Relaxed structures: Im-3m Nb(110) on P31c Si3N4(10-10)

6 cells of Nb(110) on 1 of Si3N4(10-10), with [1-1-1] along [0001]; the film is strained by −1.6% and −4.0% in the plane and +4.6% along its normal. The learned potential PET-MAD placed the film on the substrate, for up to three pairs of terminations. DFT then relaxed up to 6 Å on each side of the interface, with the rest of the substrate held and the rest of the film rigid, and the same atoms of each slab alone.

The strained slab of Im-3m Nb(110) alone (Nb30), relaxed in r2SCAN+rVV10:
30
Lattice="5.6136 0 0 0 7.7442 0 0 0 23.04" pbc="T T F"
Nb 0.002 0.71 6.787
Nb 2.809 0.71 6.787
Nb 1.874 3.292 6.787
Nb 4.68 3.292 6.787
Nb 0.938 5.873 6.787
Nb 3.745 5.873 6.787
Nb 0.939 2.001 9.111
Nb 3.745 2.001 9.111
Nb 0.003 4.582 9.111
Nb 2.81 4.582 9.111
Nb 1.874 7.163 9.111
Nb 4.681 7.163 9.111
Nb 0.002 0.709 11.519
Nb 2.809 0.709 11.519
Nb 1.874 3.291 11.519
Nb 4.68 3.291 11.519
Nb 0.938 5.872 11.519
Nb 3.745 5.872 11.519
Nb 0.936 1.997 13.951
Nb 3.743 1.997 13.951
Nb 0.001 4.578 13.951
Nb 2.807 4.578 13.951
Nb 1.872 7.16 13.951
Nb 4.678 7.16 13.951
Nb 2.805 0.707 16.266
Nb 5.611 0.707 16.266
Nb 1.869 3.288 16.266
Nb 4.676 3.288 16.266
Nb 0.933 5.87 16.266
Nb 3.74 5.87 16.266

The interface (N48Nb30Si36), relaxed in r2SCAN+rVV10:
114
Lattice="5.6136 0 0 0 7.7442 0 0 0 44.8" pbc="T T F"
Si 5.57 0.753 7.293
N 1.598 1.053 7.435
N 2.188 3.832 7.57
N 4.275 1.631 7.765
N 0.08 6.882 7.784
Si 2.639 2.337 7.917
N 2.951 6.314 8.141
Si 1.681 7.311 8.395
Si 2.659 4.718 8.885
Si 4.455 6.425 8.904
Si 4.406 1.581 9.583
N 4.346 4.861 9.58
N 2.893 2.305 9.734
N 0.167 2.429 10.072
N 1.585 7.73 10.065
N 4.462 7.704 10.078
N 1.467 4.974 10.198
Si 5.582 4.106 10.51
Si 1.6 1.611 10.596
Si 1.617 6.413 11.148
Si 4.442 7.4 11.751
N 3.018 6.502 12.147
N 5.298 3.872 12.242
N 0.223 6.506 12.17
N 1.53 1.687 12.317
N 4.337 1.158 12.622
Si 5.612 2.301 12.893
Si 5.612 5.221 13.277
Si 2.806 1.349 13.442
Si 2.806 6.173 13.826
N 1.53 5.03 14.097
N 4.337 5.559 14.402
N 2.491 0 14.477
N 3.025 2.628 14.6
N 0.218 2.664 14.579
Si 1.64 3.558 15.013
Si 4.447 2.557 15.591
Si 4.447 5.501 16.135
Si 2.806 0.222 16.163
N 4.337 1.028 16.408
N 1.644 3.872 16.713
N 4.45 3.872 16.713
N 0.218 6.324 16.734
N 3.025 6.324 16.692
N 1.53 1.028 17.018
Si 5.612 0.222 17.262
Si 1.64 5.501 17.291
Si 1.64 2.557 17.834
Si 4.447 3.558 18.412
N 0.218 2.628 18.826
N 3.025 2.664 18.847
N 5.298 0 18.948
N 1.53 5.559 19.024
N 4.337 5.03 19.329
Si 5.612 6.173 19.599
Si 5.612 1.349 19.983
Si 2.806 5.221 20.149
Si 2.806 2.301 20.533
N 1.53 1.158 20.803
N 4.339 1.7 21.097
N 2.502 3.885 21.204
N 0.218 6.511 21.283
N 3.04 6.487 21.306
Si 1.644 7.402 21.7
Si 4.456 6.439 22.318
Si 4.452 1.68 22.826
Si 2.793 4.157 22.903
N 4.327 4.952 23.236
N 4.44 0.045 23.38
N 0.197 2.543 23.437
N 3.021 2.493 23.381
N 1.633 7.732 23.37
Si 1.61 1.623 23.83
N 1.534 4.955 23.814
Si 0.012 4.169 24.135
Si 1.63 6.507 24.642
Si 4.411 7.47 25.084
N 1.641 1.636 25.545
N 0.226 6.707 25.605
N 3.015 6.66 25.633
N 4.399 1.322 25.805
N 5.479 3.904 25.889
Si 0.185 2.251 26.222
Si 3.041 2.363 26.223
Nb 0.104 6.583 27.676
Nb 2.829 6.55 27.686
Nb 3.805 4.078 27.832
Nb 0.967 4.115 27.885
Nb 4.557 1.285 28.232
Nb 1.741 1.361 28.267
Nb 1.845 5.331 30.335
Nb 4.653 5.312 30.319
Nb 2.747 2.793 30.418
Nb 5.546 2.798 30.424
Nb 0.884 0.137 30.484
Nb 3.682 0.107 30.5
Nb 1.825 1.464 32.841
Nb 4.632 1.464 32.841
Nb 0.89 4.046 32.841
Nb 3.697 4.046 32.841
Nb 2.761 6.627 32.841
Nb 5.568 6.627 32.841
Nb 0.888 0.171 35.274
Nb 3.695 0.171 35.274
Nb 2.759 2.752 35.274
Nb 5.566 2.752 35.274
Nb 1.823 5.333 35.274
Nb 4.63 5.333 35.274
Nb 1.821 1.462 37.588
Nb 4.628 1.462 37.588
Nb 0.885 4.043 37.588
Nb 3.692 4.043 37.588
Nb 2.756 6.625 37.588
Nb 5.563 6.625 37.588
